Relaxed structures: amorphous Hf76Al12Zr12 oxide

A learned potential made each cell by melting and quenching, and DFT then relaxed it at 0 K.

A cell of the glass, with its volume free (Al4Hf26O66Zr4), relaxed in r2SCAN+rVV10:
100
Lattice="10.5411 0 0 0 10.5411 0 0 0 10.5411" pbc="T T T"
O 5.931 5.378 0.13
Hf 9.508 3.976 0.272
O 6.157 10.295 0.294
O 4.695 2.083 0.35
O 3.472 7.866 0.481
O 8.612 8.065 0.464
O 7.591 2.948 0.609
O 0.736 8.268 0.73
O 0.787 0.778 0.778
O 8.574 0.315 0.929
O 6.015 7.841 1.073
O 3.899 4.382 1.259
O 0.363 5.213 1.381
O 8.286 5.638 1.41
Hf 4.595 6.309 1.401
Zr 7.405 9.336 1.711
O 2.374 2.486 1.79
O 9.825 2.677 1.758
Hf 9.857 7.082 1.856
Zr 2.171 8.429 2.174
Hf 4.629 2.65 2.289
O 2.754 6.394 2.266
O 6.289 1.196 2.454
Hf 1.992 4.548 2.48
Hf 7.993 2.355 2.673
O 6.284 3.75 2.692
Hf 0.671 1.522 2.803
O 1.882 10.31 2.847
O 8.841 8.554 2.984
O 5.204 6.19 3.372
O 0.741 7.772 3.38
Hf 7.3 5.357 3.48
O 6.225 9.368 3.481
O 9.399 0.976 3.723
O 0.698 3.427 3.66
O 9.303 6.179 3.67
O 4.043 1.299 3.849
O 3.612 3.831 3.945
O 3.301 8.403 3.949
O 8.604 3.885 3.974
O 1.56 5.506 4.346
Hf 5.849 0.605 4.384
O 7.245 7.109 4.543
O 1.613 1.444 4.706
O 7.259 1.966 4.694
Al 8.909 7.818 4.662
Hf 5.364 7.945 4.669
Hf 2.724 10.298 4.7
Hf 10.25 4.773 4.806
Al 4.45 5.068 4.932
O 6.169 4.652 5.261
Zr 1.741 7.27 5.291
O 4.59 9.841 5.519
Hf 8.717 0.711 5.626
Hf 2.98 2.648 5.692
O 3.957 6.665 5.664
O 10.126 6.97 5.793
O 8.674 9.196 5.835
O 1.558 9.261 6.007
O 5 1.993 6.2
O 6.786 0.123 6.274
O 3.733 4.372 6.545
O 5.976 7.853 6.565
O 10.398 0.856 6.727
Hf 6.545 3.268 6.735
O 2.949 0.727 6.842
O 1.428 3.247 6.83
O 9.734 4.531 6.791
O 8.36 2.391 6.92
Al 4.769 0.363 6.985
O 1.581 6.17 6.99
Al 1.294 10.517 7.375
Hf 4.779 6.559 7.649
Hf 7.303 9.061 7.559
Hf 10.218 2.631 7.799
Hf 9.991 6.28 7.796
O 5.998 4.885 7.99
O 8.515 7.534 8.208
Hf 2.113 4.635 8.273
O 5.491 10.138 8.342
O 3.548 8.091 8.362
O 0.654 9.311 8.638
O 6.17 2.47 8.659
O 1.086 1.189 8.821
O 8.229 10.364 8.851
O 6.058 7.65 8.998
O 3.164 3.026 9.091
O 3.715 5.538 9.151
O 0.518 3.827 9.324
O 8.804 5.238 9.307
O 0.904 6.364 9.256
O 9.251 2.029 9.543
Hf 1.9 8.022 9.531
Hf 4.97 3.855 9.7
Hf 10.056 0.119 9.95
Hf 7.191 1.313 10.007
Hf 4.862 9.071 9.971
Zr 7.5 6.594 10.084
O 3.151 10.23 10.145
Hf 2.514 1.539 10.38

A cell of the glass, with its volume free (Al4Hf25O64Zr4), relaxed in r2SCAN+rVV10:
97
Lattice="10.5447 0 0 0 10.5447 0 0 0 10.5447" pbc="T T T"
Zr 9.272 10.495 0.054
Hf 5.708 0.986 0.217
O 4.389 6.93 0.232
O 6.81 6.063 0.325
Zr 10.14 3.153 0.418
O 4.432 10.015 0.374
Hf 2.904 2.906 0.613
O 6.42 3.11 0.715
O 2.09 8.902 0.699
O 2.183 0.97 0.766
Hf 2.473 7.032 0.869
Al 7.54 4.521 0.966
O 7.366 0.481 1.27
O 9.811 1.498 1.462
O 7.023 8.32 1.464
O 1.23 3.71 1.588
O 4.467 1.741 1.652
Hf 5.657 6.978 1.936
O 9.449 9.462 1.865
O 8.889 3.866 1.986
O 3.665 4.127 2.216
Hf 3.242 10.357 2.204
Al 7.724 9.682 2.33
O 6.495 5.099 2.487
O 3.907 7.823 2.476
Hf 5.46 3.216 2.59
O 1.711 6.426 2.602
Al 0.121 9.486 3.138
O 5.008 10.179 3.202
O 2.447 1.298 3.276
Hf 9.058 2.19 3.307
O 1.842 9.235 3.299
Zr 1.846 4.491 3.437
O 6.916 2.049 3.464
O 10.354 0.504 3.898
O 6.251 7.365 3.904
O 7.667 9.846 4.034
O 0.206 3.123 4.15
Hf 2.769 7.523 4.173
O 9.931 8.43 4.34
Hf 7.003 5.514 4.496
O 5.597 3.942 4.557
O 8.292 3.869 4.559
O 3.447 5.716 4.555
O 0.538 5.578 4.799
Hf 5.774 9.378 4.751
Hf 1.53 1.568 4.929
O 2.702 3.367 4.927
O 8.674 1.446 5.299
Hf 6.917 2.404 5.513
O 8.724 6.141 5.513
Al 10.445 7.154 5.451
O 3.997 8.622 5.452
Hf 9.148 9.995 5.589
Hf 9.945 4.19 5.844
O 1.558 7.878 5.779
O 3.184 0.726 5.856
Hf 4.108 4.462 6.033
O 6.06 0.51 6.101
O 0.614 10.495 6.241
O 6.163 5.829 6.279
O 7.221 8.787 6.354
O 0.422 2.704 6.746
Hf 2.507 9.481 6.712
O 5.405 2.968 6.774
O 9.692 8.025 6.89
O 8.207 3.462 7.016
Hf 7.688 6.959 7.08
O 3.015 3.329 7.409
O 8.809 0.073 7.529
O 0.368 5.509 7.478
Zr 4.13 1.58 7.563
O 3.583 5.797 7.597
Hf 6.525 9.972 7.899
Hf 0.063 1.118 7.966
O 4.409 9.983 8.034
O 2.147 0.73 8.056
O 1.829 8.637 8.446
Hf 1.939 4.619 8.504
Hf 0.142 7.389 8.618
O 6.267 7.636 8.563
O 8.675 6.514 8.726
O 6.354 1.362 8.763
Hf 7.52 3.119 8.801
O 6.153 4.509 8.804
Hf 4.897 5.894 9.11
O 9.177 1.852 9.439
O 3.959 1.765 9.636
O 1.203 3.095 9.605
O 0.444 0.044 9.659
O 7.416 9.706 9.69
Hf 2.625 10.28 9.775
O 1.34 6.254 9.87
O 3.456 4.582 9.979
O 8.624 4.248 10.081
Hf 7.708 7.7 10.088
O 9.633 8.372 10.062

A cell of the glass, with its volume free (Al4Hf25O64Zr4), relaxed in r2SCAN+rVV10:
97
Lattice="10.5471 0 0 0 10.5471 0 0 0 10.5471" pbc="T T T"
Hf 5.692 5.241 0.098
O 3.689 5.857 0.126
Zr 2.135 9.957 0.091
Hf 9.575 8.531 0.152
O 5.872 10.386 0.325
O 3.346 0.874 0.583
Hf 9.388 5.209 0.839
O 0.582 0.599 1.004
O 9.26 2.978 0.976
O 4.568 3.403 0.988
O 3.614 8.608 0.983
O 0.75 8.725 1.284
O 0.772 5.536 1.449
Hf 2.685 4.578 1.458
O 8.95 7.122 1.701
O 8.654 9.895 1.671
O 6.311 1.804 1.792
O 1.534 2.894 1.847
O 6.344 8.252 1.767
O 5.627 5.876 2.01
Hf 6.668 10.259 2.226
O 8.136 4.806 2.516
Al 4.832 2.655 2.628
O 2.927 6.266 2.58
Zr 1.162 7.266 2.659
Hf 4.418 7.676 2.668
Hf 10.315 0.062 2.755
Hf 7.32 6.648 2.881
Hf 7.837 2.842 3.04
O 3.758 1.399 3.265
O 3.454 3.77 3.345
Al 2.166 2.32 3.397
O 5.007 9.663 3.351
O 9.653 1.849 3.539
O 2.64 8.443 3.603
O 1.485 0.625 3.77
O 5.892 3.356 3.815
O 10.387 8.826 3.833
O 7.413 0.715 3.857
O 0.509 6.21 4.241
O 5.698 7.138 4.214
Hf 3.3 10.223 4.267
O 1.286 3.265 4.699
O 8.334 6.662 4.69
O 8.222 3.542 4.916
Al 4.539 4.052 4.886
O 3.533 5.566 5.249
Hf 9.992 7.637 5.39
Hf 9.991 2.652 5.473
Hf 1.597 5.093 5.549
Al 7.512 0.54 5.586
O 3.597 0.665 5.967
O 5.851 4.69 6.018
Hf 4.912 6.868 6.078
O 4.064 8.76 6.088
O 6.908 9.523 6.149
Hf 7.9 5.206 6.211
O 8.991 1.069 6.335
O 10.048 4.607 6.324
O 6.204 1.385 6.413
O 3.848 3.152 6.385
O 1.058 7.021 6.552
O 9.512 9.118 6.688
O 0.619 1.947 6.965
O 6.651 6.796 7.006
O 1.604 10.084 7.027
Zr 5.106 10.279 7.091
O 9.046 6.694 7.242
Hf 2.542 1.655 7.327
Zr 5.714 3.068 7.476
O 1.707 4.56 7.501
Hf 7.78 8.396 7.647
O 7.739 3.841 7.72
O 3.738 6.804 7.752
Hf 2.187 8.276 7.838
Hf 10.353 0.146 7.871
Hf 0.001 5.716 8.252
O 4.357 1.399 8.412
O 6.044 9.204 8.471
O 4.905 4.289 8.914
Hf 3.061 5.22 8.869
O 3.501 9.271 9.044
O 1.565 6.68 9.082
O 1.644 1.107 9.162
O 0.662 9.156 9.237
O 8.64 9.387 9.174
O 9.662 1.491 9.281
O 6.591 2.115 9.252
Hf 8.347 2.961 9.512
O 10.141 4.181 9.53
O 9.554 6.683 9.863
O 6.194 6.966 9.885
O 2.177 3.779 10.084
Hf 5.181 8.608 10.207
Hf 5 1.637 10.449
Hf 0.685 2.402 10.538
O 7.571 4.615 10.454
